Relaxed crystal structures

Sc2O2(SO4) (I-42m), relaxed in r2SCAN:
{"group": "I-42m", "cell": {"a": 3.784, "c": 13.567}, "sites": [["Sc", "4e", 0, 0, 0.3197], ["S", "2a", 0, 0, 0], ["O", "4d", 0, 0.5, 0.25], ["O", "8i", 0.2201, 0.2201, 0.0649]]}

Sc2(SO3)3 (P63/m), relaxed in r2SCAN:
{"group": "P6_3/m", "cell": {"a": 8.074, "c": 7.6}, "sites": [["Sc", "4f", "1/3", "2/3", 0.0425], ["S", "6h", 0.3164, 0.2818, 0.25], ["O", "6h", 0.3665, 0.4971, 0.25], ["O", "12i", 0.426, 0.2745, 0.0903]]}

Sc2(SO3)(SO4)2 (P-1), relaxed in r2SCAN:
{"group": "P-1", "cell": {"a": 8.369, "b": 8.803, "c": 8.842, "alpha": 58.79, "beta": 58.03, "gamma": 60.73}, "sites": [["Sc", "2i", 0.3338, 0.3404, 0.3669], ["Sc", "2i", 0.1949, 0.1577, 0.1352], ["S", "2i", 0.5959, 0.9857, 0.232], ["S", "2i", 0.2089, 0.5904, 0.9792], ["S", "2i", 0.9065, 0.2608, 0.548], ["O", "2i", 0.39, 0.1435, 0.2421], ["O", "2i", 0.5444, 0.8442, 0.433], ["O", "2i", 0.6131, 0.9014, 0.1095], ["O", "2i", 0.2002, 0.5437, 0.1688], ["O", "2i", 0.2025, 0.4313, 0.9703], ["O", "2i", 0.395, 0.632, 0.8335], ["O", "2i", 0.0425, 0.7552, 0.9438], ["O", "2i", 0.9664, 0.2296, 0.3746], ["O", "2i", 0.0786, 0.2588, 0.5575], ["O", "2i", 0.8235, 0.1138, 0.7172], ["O", "2i", 0.7551, 0.4426, 0.5442]]}

Sc4(SO3)(SO4)5 (P1), relaxed in r2SCAN:
{"group": "P1", "cell": {"a": 9.076, "b": 9.017, "c": 9.076, "alpha": 57.86, "beta": 56.84, "gamma": 58.55}, "sites": [["Sc", "1a", 0.335, 0.34, 0.362], ["Sc", "1a", 0.1157, 0.1453, 0.147], ["Sc", "1a", 0.6282, 0.6324, 0.6489], ["Sc", "1a", 0.8333, 0.8464, 0.8657], ["S", "1a", 0.6246, 0.9695, 0.2394], ["S", "1a", 0.2219, 0.5407, 0.9772], ["S", "1a", 0.9356, 0.2417, 0.5519], ["S", "1a", 0.4621, 0.0148, 0.7557], ["S", "1a", 0.7365, 0.4385, 0.0352], ["S", "1a", 0.0389, 0.7326, 0.4761], ["O", "1a", 0.4422, 0.1329, 0.2635], ["O", "1a", 0.5715, 0.8077, 0.4184], ["O", "1a", 0.6388, 0.9268, 0.0891], ["O", "1a", 0.2555, 0.5205, 0.1289], ["O", "1a", 0.1972, 0.371, 1.0186], ["O", "1a", 0.3801, 0.5712, 0.7987], ["O", "1a", 0.0509, 0.6982, 0.9629], ["O", "1a", 0.988, 0.1915, 0.3946], ["O", "1a", 0.0841, 0.2898, 0.521], ["O", "1a", 0.9081, 0.0834, 0.7271], ["O", "1a", 0.764, 0.4022, 0.5628], ["O", "1a", 0.4748, 0.8376, 0.7726], ["O", "1a", 0.6404, 0.0033, 0.7334], ["O", "1a", 0.4145, 0.1647, 0.5936], ["O", "1a", 0.3154, 0.0542, 0.929], ["O", "1a", 0.7078, 0.4484, 0.886], ["O", "1a", 0.7585, 0.6093, -0.0094], ["O", "1a", 0.5813, 0.4023, 0.2149], ["O", "1a", 0.9085, 0.2803, 0.055], ["O", "1a", 0.0198, 0.7653, 0.6288], ["O", "1a", 0.8696, 0.7083, 0.5189], ["O", "1a", 0.0715, 0.8936, 0.301], ["O", "1a", 0.201, 0.5676, 0.4486]]}

Sc4(SO3)(SO4)5 (P1), relaxed in r2SCAN:
{"group": "P1", "cell": {"a": 8.703, "b": 8.824, "c": 8.819, "alpha": 59.24, "beta": 59.04, "gamma": 60.63}, "sites": [["Sc", "1a", 0.3338, 0.3404, 0.3669], ["Sc", "1a", 0.149, 0.141, 0.1649], ["Sc", "1a", 0.6317, 0.6351, 0.6532], ["Sc", "1a", 0.8373, 0.8467, 0.8755], ["S", "1a", 0.5745, 0.9879, 0.2533], ["S", "1a", 0.2221, 0.5611, 0.9785], ["S", "1a", 0.9176, 0.2505, 0.5613], ["S", "1a", 0.4653, 0.0116, 0.7626], ["S", "1a", 0.7571, 0.422, 0.0457], ["S", "1a", 0.0564, 0.7279, 0.4821], ["O", "1a", 0.3704, 0.1267, 0.2685], ["O", "1a", 0.5451, 0.8193, 0.4316], ["O", "1a", 0.6258, 0.9251, 0.0972], ["O", "1a", 0.2805, 0.5318, 0.1234], ["O", "1a", 0.1632, 0.4051, 1.0319], ["O", "1a", 0.3783, 0.5749, 0.7973], ["O", "1a", 0.0613, 0.732, 0.9652], ["O", "1a", 0.9595, 0.1906, 0.4122], ["O", "1a", 0.0676, 0.3175, 0.5127], ["O", "1a", 0.9045, 0.0945, 0.7407], ["O", "1a", 0.7401, 0.4047, 0.5756], ["O", "1a", 0.4731, 0.8267, 0.7976], ["O", "1a", 0.6526, 0.0065, 0.7256], ["O", "1a", 0.4115, 0.1466, 0.5964], ["O", "1a", 0.3269, 0.067, 0.9279], ["O", "1a", 0.7254, 0.4457, 0.885], ["O", "1a", 0.7758, 0.5938, 0.0145], ["O", "1a", 0.5977, 0.3784, 0.2214], ["O", "1a", 0.9286, 0.2642, 0.0653], ["O", "1a", 0.0298, 0.7593, 0.6435], ["O", "1a", 0.881, 0.7154, 0.5069], ["O", "1a", 0.1094, 0.8817, 0.3065], ["O", "1a", 0.2123, 0.5554, 0.468]]}

Sc4(SO4)5(S2O3) (P1), relaxed in r2SCAN:
{"group": "P1", "cell": {"a": 9.335, "b": 9.186, "c": 9.288, "alpha": 55.6, "beta": 55.71, "gamma": 56.14}, "sites": [["Sc", "1a", 0.3561, 0.3561, 0.3561], ["Sc", "1a", 0.1415, 0.1477, 0.151], ["Sc", "1a", 0.649, 0.6364, 0.6603], ["Sc", "1a", 0.8591, 0.8505, 0.8522], ["S", "1a", 0.5683, 0.9533, 0.2539], ["S", "1a", 0.3571, 0.8909, 0.3396], ["S", "1a", 0.2548, 0.5322, 0.9682], ["S", "1a", 0.9654, 0.2528, 0.5333], ["S", "1a", 0.4715, 0.0334, 0.7528], ["S", "1a", 0.7454, 0.4608, 0.0457], ["S", "1a", 0.0417, 0.7413, 0.4788], ["O", "1a", 0.5129, 0.1342, 0.2624], ["O", "1a", 0.6693, 0.7989, 0.381], ["O", "1a", 0.6932, 0.9634, 0.0598], ["O", "1a", 0.2798, 0.5171, 0.1198], ["O", "1a", 0.2657, 0.3489, 1.0025], ["O", "1a", 0.4028, 0.5877, 0.7891], ["O", "1a", 0.0726, 0.6751, 0.9596], ["O", "1a", 0.1227, 0.2819, 0.501], ["O", "1a", 0.9825, 0.2625, 0.3607], ["O", "1a", 0.7914, 0.3995, 0.5936], ["O", "1a", 0.9613, 0.0677, 0.6821], ["O", "1a", 0.4953, 0.8676, 0.7405], ["O", "1a", 0.6455, 0.014, 0.7405], ["O", "1a", 0.417, 0.2031, 0.5984], ["O", "1a", 0.3229, 0.0495, 0.9324], ["O", "1a", 0.7112, 0.4731, 0.9019], ["O", "1a", 0.7444, 0.642, 0.0031], ["O", "1a", 0.5995, 0.4107, 0.2279], ["O", "1a", 0.9279, 0.3147, 0.0504], ["O", "1a", 0.8868, 0.6938, 0.5371], ["O", "1a", 0.0363, 0.7421, 0.64], ["O", "1a", 0.2167, 0.5985, 0.4128], ["O", "1a", 0.0308, 0.9283, 0.3267]]}

Sc4(SO4)5(S2O3) (P1), relaxed in r2SCAN:
{"group": "P1", "cell": {"a": 8.997, "b": 9.057, "c": 9.119, "alpha": 58.1, "beta": 57.44, "gamma": 58.08}, "sites": [["Sc", "1a", 0.3561, 0.3561, 0.3561], ["Sc", "1a", 0.1391, 0.1615, 0.1294], ["Sc", "1a", 0.6478, 0.6483, 0.646], ["Sc", "1a", 0.8633, 0.8588, 0.854], ["S", "1a", 0.5351, 0.9886, 0.2241], ["S", "1a", 0.4626, 0.7791, 0.4393], ["S", "1a", 0.2428, 0.5413, 0.9653], ["S", "1a", 0.9721, 0.2511, 0.5334], ["S", "1a", 0.4626, 0.0428, 0.7446], ["S", "1a", 0.7486, 0.4762, 0.0323], ["S", "1a", 0.0347, 0.7597, 0.4581], ["O", "1a", 0.5315, 0.1205, 0.2755], ["O", "1a", 0.3988, 0.083, 0.1324], ["O", "1a", 0.7255, 0.9262, 0.0923], ["O", "1a", 0.2382, 0.4897, 0.1501], ["O", "1a", 0.1877, 0.4142, 0.9657], ["O", "1a", 0.4351, 0.5323, 0.83], ["O", "1a", 0.1098, 0.7301, 0.9124], ["O", "1a", 0.1467, 0.2422, 0.5207], ["O", "1a", 1.0042, 0.2234, 0.3723], ["O", "1a", 0.8259, 0.4318, 0.5415], ["O", "1a", 0.9106, 0.1052, 0.7044], ["O", "1a", 0.4826, 0.8809, 0.725], ["O", "1a", 0.6198, -0.0009, 0.788], ["O", "1a", 0.4608, 0.2029, 0.5716], ["O", "1a", 0.2831, 0.0884, 0.8949], ["O", "1a", 0.7611, 0.5081, 0.8507], ["O", "1a", 0.7871, 0.6223, 0.0193], ["O", "1a", 0.5592, 0.4787, 0.1693], ["O", "1a", 0.8858, 0.2939, 0.0915], ["O", "1a", 0.8591, 0.7683, 0.4725], ["O", "1a", 0.0041, 0.7817, 0.6221], ["O", "1a", 0.1812, 0.5795, 0.4483], ["O", "1a", 0.0967, 0.9078, 0.2897]]}

Sc2(SO3)(SO4)2 (Cc), relaxed in r2SCAN:
{"group": "Cc", "cell": {"a": 14.694, "b": 8.8, "c": 8.791, "beta": 126.9}, "sites": [["Sc", "4a", 0.3485, 0.7513, 0.6515], ["Sc", "4a", 0.1851, 0.7595, 0.8851], ["S", "4a", 0.3115, 0.0462, 0.8042], ["S", "4a", 0.4272, 0.5624, 0.0507], ["S", "4a", 0.1066, 0.5651, 0.477], ["O", "4a", 0.2743, 0.8718, 0.7719], ["O", "4a", 0.2237, 0.1181, 0.6124], ["O", "4a", 0.2803, 0.0963, 0.9326], ["O", "4a", 0.4134, 0.5988, 0.8747], ["O", "4a", 0.3404, 0.6426, 0.0546], ["O", "4a", 0.5408, 0.6094, 0.2161], ["O", "4a", 0.4157, 0.3969, 0.0572], ["O", "4a", 0.1207, 0.6058, 0.6527], ["O", "4a", 0.1973, 0.6361, 0.477], ["O", "4a", 0.9961, 0.6205, 0.3099], ["O", "4a", 0.1118, 0.3989, 0.4643]]}
